Relaxed crystal structures

TmAlSi (Cmcm), relaxed in r2SCAN:
{"group": "Cmcm", "cell": {"a": 3.953, "b": 10.134, "c": 5.625}, "sites": [["Tm", "4c", 0, 0.3058, 0.25], ["Al", "4a", 0, 0, 0], ["Si", "4c", 0, 0.6011, 0.25]]}

CaAlSi (P-6m2), relaxed in r2SCAN:
{"group": "P-6m2", "cell": {"a": 4.189, "c": 4.394}, "sites": [["Ca", "1a", 0, 0, 0], ["Al", "1d", "1/3", "2/3", 0.5], ["Si", "1f", "2/3", "1/3", 0.5]]}

ZrMoAl (Cmcm), relaxed in r2SCAN:
{"group": "Cmcm", "cell": {"a": 5.244, "b": 9.338, "c": 8.781}, "sites": [["Zr", "8f", 0, 0.337, 0.0659], ["Al", "4a", 0, 0, 0], ["Al", "4c", 0, 0.8312, 0.25], ["Mo", "8g", 0.2636, 0.0821, 0.25]]}

TiNbAl (P63/mmc), relaxed in r2SCAN:
{"group": "P6_3/mmc", "cell": {"a": 4.61, "c": 5.44}, "sites": [["Nb", "2a", 0, 0, 0], ["Al", "2c", "1/3", "2/3", 0.25], ["Ti", "2d", "1/3", "2/3", 0.75]]}

ZrRuAl (Cmcm), relaxed in r2SCAN:
{"group": "Cmcm", "cell": {"a": 5.35, "b": 8.862, "c": 8.419}, "sites": [["Zr", "8f", 0, 0.3377, 0.0651], ["Al", "4a", 0, 0, 0], ["Al", "4c", 0, 0.8247, 0.25], ["Ru", "8g", 0.2506, 0.0818, 0.25]]}

TiMoAl (P63/mmc), relaxed in r2SCAN:
{"group": "P6_3/mmc", "cell": {"a": 4.492, "c": 5.34}, "sites": [["Mo", "2a", 0, 0, 0], ["Al", "2c", "1/3", "2/3", 0.25], ["Ti", "2d", "1/3", "2/3", 0.75]]}

ZrTcAl (Cmcm), relaxed in r2SCAN:
{"group": "Cmcm", "cell": {"a": 5.21, "b": 9.092, "c": 8.61}, "sites": [["Zr", "8f", 0, 0.3349, 0.0651], ["Al", "4a", 0, 0, 0], ["Al", "4c", 0, 0.829, 0.25], ["Tc", "8g", 0.255, 0.083, 0.25]]}

ZrNbAl (P63/mmc), relaxed in r2SCAN:
{"group": "P6_3/mmc", "cell": {"a": 4.765, "c": 5.698}, "sites": [["Zr", "2a", 0, 0, 0], ["Al", "2c", "1/3", "2/3", 0.25], ["Nb", "2d", "1/3", "2/3", 0.75]]}

NbTcAl (Cmcm), relaxed in r2SCAN:
{"group": "Cmcm", "cell": {"a": 5.024, "b": 8.933, "c": 8.369}, "sites": [["Nb", "8f", 0, 0.3335, 0.062], ["Al", "4a", 0, 0, 0], ["Al", "4c", 0, 0.8305, 0.25], ["Tc", "8g", 0.2565, 0.084, 0.25]]}

ZrTiAl (P63/mmc), relaxed in PBEsol:
{"group": "P6_3/mmc", "cell": {"a": 4.653, "c": 5.775}, "sites": [["Zr", "2a", 0, 0, 0], ["Al", "2c", "1/3", "2/3", 0.25], ["Ti", "2d", "1/3", "2/3", 0.75]]}
